Relaxed structures from a DFT study of CN adsorbed on Al/Ni-terminated NiAl(110) precovered with 10.7 O per nm²

They can include metastable forms and reference structures, such as a clean host or a free molecule. Learned potentials proposed many of the starting structures, and made any amorphous part.

A slab (Al32CNNi32O10), relaxed in rev-vdW-DF2 with the first 32 atoms held:
76
Lattice="9.9787 0 0 -3.3262 9.408 0 0 0 22.5" pbc="T T F"
Ni 0 0 6
Al 2.495 0 6
Ni 4.989 0 6
Al 7.484 0 6
Al -0.832 2.352 6
Ni 1.663 2.352 6
Al 4.158 2.352 6
Ni 6.652 2.352 6
Ni -1.663 4.704 6
Al 0.832 4.704 6
Ni 3.326 4.704 6
Al 5.821 4.704 6
Al -2.495 7.056 6
Ni 0 7.056 6
Al 2.495 7.056 6
Ni 4.989 7.056 6
Al 0.832 1.176 8.037
Ni 3.326 1.176 8.037
Al 5.821 1.176 8.037
Ni 8.316 1.176 8.037
Ni 0 3.528 8.037
Al 2.495 3.528 8.037
Ni 4.989 3.528 8.037
Al 7.484 3.528 8.037
Al -0.832 5.88 8.037
Ni 1.663 5.88 8.037
Al 4.158 5.88 8.037
Ni 6.653 5.88 8.037
Ni -1.663 8.232 8.037
Al 0.832 8.232 8.037
Ni 3.326 8.232 8.037
Al 5.821 8.232 8.037
Al 9.114 2.318 9.95
Al 2.54 7.11 9.934
Al 4.145 2.382 10.037
Al -2.479 7.028 10.041
Al -0.809 9.397 10.03
Al 4.165 9.404 9.983
Ni 4.964 0.052 10.098
Ni 1.662 2.346 10.149
Ni 6.614 2.362 10.114
Al 0.81 4.679 10.117
Ni 3.294 4.682 10.131
Al 5.815 4.703 10.051
Ni -0.008 7.033 10.102
Ni 5.049 7.039 10.123
Ni -3.278 9.383 10.098
Ni -1.659 4.715 10.166
Ni 1.81 6.151 11.792
Ni 3.37 8.311 11.834
Ni 8.286 1.11 11.903
Ni 3.349 1.184 11.881
Ni 4.851 3.644 11.907
Ni 6.669 5.847 11.918
Ni -1.529 8.136 11.873
Ni -0.41 3.16 11.987
Al 0.852 1.095 12.37
Al 5.88 1.264 12.413
Al 5.785 8.218 12.427
Al 2.225 3.689 12.639
Al -0.682 5.746 12.62
O 0.735 4.667 12.919
O 2.09 2.032 13.197
Al 3.895 6.132 13.17
Al 1.133 8.14 13.192
O -2.77 8.965 13.168
O 4.571 0.444 13.3
O 5.924 2.803 13.331
O 5.505 6.721 13.337
O -0.38 7.333 13.339
C 8.878 2.039 13.447
O 3.638 4.438 13.37
O 7.838 5.18 13.448
O 2.579 7.223 13.611
Al 7.41 3.554 13.675
N 8.607 2.4 14.586

A slab (Al32CNNi32O10), relaxed in rev-vdW-DF2 with the first 32 atoms held:
76
Lattice="9.9787 0 0 -3.3262 9.408 0 0 0 22.5" pbc="T T F"
Ni 0 0 6
Al 2.495 0 6
Ni 4.989 0 6
Al 7.484 0 6
Al -0.832 2.352 6
Ni 1.663 2.352 6
Al 4.158 2.352 6
Ni 6.652 2.352 6
Ni -1.663 4.704 6
Al 0.832 4.704 6
Ni 3.326 4.704 6
Al 5.821 4.704 6
Al -2.495 7.056 6
Ni 0 7.056 6
Al 2.495 7.056 6
Ni 4.989 7.056 6
Al 0.832 1.176 8.037
Ni 3.326 1.176 8.037
Al 5.821 1.176 8.037
Ni 8.316 1.176 8.037
Ni 0 3.528 8.037
Al 2.495 3.528 8.037
Ni 4.989 3.528 8.037
Al 7.484 3.528 8.037
Al -0.832 5.88 8.037
Ni 1.663 5.88 8.037
Al 4.158 5.88 8.037
Ni 6.653 5.88 8.037
Ni -1.663 8.232 8.037
Al 0.832 8.232 8.037
Ni 3.326 8.232 8.037
Al 5.821 8.232 8.037
Al 7.522 0.053 9.932
Al 0.805 4.666 9.93
Al 4.186 2.329 10.043
Al -0.826 2.36 10.002
Al 5.795 4.723 10.031
Al 7.453 7.075 10.043
Al -0.805 9.39 10.031
Ni 0.06 0.004 10.112
Ni 1.717 2.331 10.11
Ni 6.637 2.41 10.112
Ni 8.278 4.748 10.11
Al 2.476 7.029 10.133
Ni 4.949 7.035 10.122
Ni 1.658 9.362 10.122
Ni 3.323 4.68 10.167
Ni -0.021 7.045 10.167
Ni 8.35 1.225 11.842
Ni 3.527 8.516 11.824
Ni 3.473 1.06 11.89
Ni -0.014 3.508 11.884
Ni 5.031 3.513 11.894
Ni 1.401 5.51 11.925
Ni 6.494 5.979 11.89
Ni -1.691 8.266 11.894
Al 0.778 1.205 12.441
Al 7.53 3.487 12.441
Al 2.525 3.464 12.481
Al -0.902 5.887 12.484
Al 3.951 6.031 12.677
Al 1.043 8.087 12.677
O 2.482 7.039 12.928
O 2.238 1.888 13.171
O 3.824 4.372 13.227
O 7.686 5.092 13.172
O -0.479 7.415 13.228
Al 6.119 1.045 13.303
Al 5.598 8.47 13.302
O 4.598 0.254 13.416
O 6.209 2.757 13.366
O 5.359 6.771 13.416
O -2.797 9.125 13.367
C 0.693 4.509 13.483
O 7.583 0.139 13.663
N 0.659 4.467 14.67

A slab (Al32CNNi32O10), relaxed in rev-vdW-DF2 with the first 32 atoms held:
76
Lattice="9.9787 0 0 -3.3262 9.408 0 0 0 22.5" pbc="T T F"
Ni 0 0 6
Al 2.495 0 6
Ni 4.989 0 6
Al 7.484 0 6
Al -0.832 2.352 6
Ni 1.663 2.352 6
Al 4.158 2.352 6
Ni 6.652 2.352 6
Ni -1.663 4.704 6
Al 0.832 4.704 6
Ni 3.326 4.704 6
Al 5.821 4.704 6
Al -2.495 7.056 6
Ni 0 7.056 6
Al 2.495 7.056 6
Ni 4.989 7.056 6
Al 0.832 1.176 8.037
Ni 3.326 1.176 8.037
Al 5.821 1.176 8.037
Ni 8.316 1.176 8.037
Ni 0 3.528 8.037
Al 2.495 3.528 8.037
Ni 4.989 3.528 8.037
Al 7.484 3.528 8.037
Al -0.832 5.88 8.037
Ni 1.663 5.88 8.037
Al 4.158 5.88 8.037
Ni 6.653 5.88 8.037
Ni -1.663 8.232 8.037
Al 0.832 8.232 8.037
Ni 3.326 8.232 8.037
Al 5.821 8.232 8.037
Al 4.13 2.313 9.93
Al -2.457 7.109 9.931
Al 2.5 0.008 10.001
Al 9.121 2.371 10.031
Al 0.799 4.723 10.043
Al 2.521 7.038 10.031
Al 4.187 9.384 10.043
Ni -0.015 0.058 10.111
Ni 1.625 2.396 10.11
Al 5.801 4.676 10.133
Ni 8.274 4.684 10.122
Ni 4.984 7.009 10.122
Ni 0.06 7.061 10.112
Ni 1.717 9.388 10.11
Ni 6.649 2.327 10.166
Ni 3.304 4.693 10.166
Ni 6.852 6.163 11.823
Ni -1.627 8.282 11.841
Ni 3.311 1.155 11.884
Ni 8.357 1.16 11.894
Ni 4.727 3.155 11.925
Ni -0.161 3.627 11.889
Ni 1.635 5.914 11.894
Ni 3.475 8.113 11.89
Al 0.876 1.133 12.441
Al 0.777 8.26 12.442
Al 5.85 1.108 12.48
Al 2.422 3.532 12.479
Al 7.275 3.677 12.677
Al 4.368 5.732 12.678
O 5.806 4.682 12.93
O 7.149 2.017 13.225
O 1.031 2.738 13.169
O 2.845 5.059 13.225
O 2.239 8.94 13.17
Al -1.054 6.114 13.298
Al 6.116 8.1 13.299
O 9.535 0.402 13.368
O -1.296 4.417 13.418
O 0.528 6.772 13.368
O 4.597 7.305 13.419
C 4.014 2.148 13.486
O -2.397 7.194 13.65
N 3.987 2.109 14.673

A slab (Al32Ni32O10), relaxed in rev-vdW-DF2 with the first 32 atoms held:
74
Lattice="9.9787 0 0 -3.3262 9.408 0 0 0 22.5" pbc="T T F"
Ni 0 0 6
Al 2.495 0 6
Ni 4.989 0 6
Al 7.484 0 6
Al -0.832 2.352 6
Ni 1.663 2.352 6
Al 4.158 2.352 6
Ni 6.652 2.352 6
Ni -1.663 4.704 6
Al 0.832 4.704 6
Ni 3.326 4.704 6
Al 5.821 4.704 6
Al -2.495 7.056 6
Ni 0 7.056 6
Al 2.495 7.056 6
Ni 4.989 7.056 6
Al 0.832 1.176 8.037
Ni 3.326 1.176 8.037
Al 5.821 1.176 8.037
Ni 8.316 1.176 8.037
Ni 0 3.528 8.037
Al 2.495 3.528 8.037
Ni 4.989 3.528 8.037
Al 7.484 3.528 8.037
Al -0.832 5.88 8.037
Ni 1.663 5.88 8.037
Al 4.158 5.88 8.037
Ni 6.653 5.88 8.037
Ni -1.663 8.232 8.037
Al 0.832 8.232 8.037
Ni 3.326 8.232 8.037
Al 5.821 8.232 8.037
Al 9.113 2.305 9.93
Al 2.532 7.109 9.931
Al 7.485 0.002 9.984
Al 4.134 2.367 10.049
Al 5.798 4.717 10.049
Al -2.472 7.04 10.048
Al -0.812 9.391 10.049
Ni 4.968 0.054 10.117
Ni 1.681 2.343 10.126
Ni 6.599 2.391 10.096
Al 0.831 4.702 10.097
Ni 3.309 4.682 10.128
Ni 8.302 4.717 10.125
Ni -0.013 7.031 10.128
Ni 5.048 7.054 10.117
Ni -3.272 9.372 10.094
Ni 8.293 1.141 11.849
Ni -0.229 3.199 11.845
Ni 1.857 6.152 11.81
Ni 3.375 8.296 11.836
Ni 3.33 1.162 11.911
Ni 4.88 3.598 11.913
Ni 6.643 5.879 11.91
Ni -1.556 8.151 11.914
Al 5.768 8.25 12.45
Al 0.753 1.15 12.501
Al 5.86 1.131 12.45
Al 7.489 3.442 12.499
Al 2.277 3.658 12.648
Al -0.633 5.718 12.649
O 0.803 4.661 12.924
O 2.098 2.013 13.238
O 6.074 2.709 13.227
O 7.855 4.999 13.234
Al 3.928 6.093 13.23
Al 1.112 8.085 13.232
O -2.795 8.979 13.227
O 4.529 0.389 13.359
O 3.694 4.392 13.387
O 5.513 6.748 13.359
O -0.414 7.297 13.39
O 2.575 7.168 13.613
